Relaxed crystal structures

BaZrO3 (Pm-3m), relaxed in PBE0:
{"group": "Pm-3m", "cell": {"a": 4.192}, "sites": [["Ba", "1a", 0, 0, 0], ["Zr", "1b", 0.5, 0.5, 0.5], ["O", "3c", 0, 0.5, 0.5]]}

BaSO3 (P21/m), relaxed in PBE0:
{"group": "P2_1/m", "cell": {"a": 4.664, "b": 5.509, "c": 6.994, "beta": 113.33}, "sites": [["Ba", "2e", 0.3818, 0.25, 0.7254], ["S", "2e", 0.0995, 0.25, 0.1762], ["O", "2e", 0.3915, 0.25, 0.1279], ["O", "4f", 0.141, 0.0315, 0.3189]]}

BaThO3 (Imma), relaxed in PBE0:
{"group": "Imma", "cell": {"a": 6.373, "b": 8.955, "c": 6.382}, "sites": [["Ba", "4e", 0, 0.25, 0.9838], ["Th", "4b", 0, 0, 0.5], ["O", "4e", 0, 0.25, 0.3993], ["O", "8g", 0.25, 0.9424, 0.25]]}

BaSiO3 (Cmc21), relaxed in PBE0:
{"group": "Cmc2_1", "cell": {"a": 5.705, "b": 12.442, "c": 4.586}, "sites": [["Ba", "4a", 0, 0.3396, 0.75], ["Si", "4a", 0, 0.0772, 0.6891], ["O", "4a", 0, 0.9563, 0.8385], ["O", "8b", 0.2329, 0.1452, 0.7516]]}

BaSiO3 (P21), relaxed in PBE0:
{"group": "P2_1", "cell": {"a": 5.628, "b": 4.589, "c": 7.057, "beta": 114.2}, "sites": [["Ba", "2a", 0.7017, 0, 0.2712], ["Si", "2a", 0.1271, 0.4503, 0.1424], ["O", "2a", 0.0705, 0.0982, 0.0832], ["O", "2a", 0.4225, 0.5098, 0.1776], ["O", "2a", 0.0396, 0.5186, 0.3262]]}

BaTeO3 (P21/m), relaxed in PBE0:
{"group": "P2_1/m", "cell": {"a": 4.604, "b": 5.974, "c": 7.326, "beta": 110.77}, "sites": [["Ba", "2e", 0.348, 0.25, 0.6871], ["Te", "2e", 0.0785, 0.25, 0.1493], ["O", "2e", 0.4564, 0.25, 0.1101], ["O", "4f", 0.1496, 0.0149, 0.3261]]}
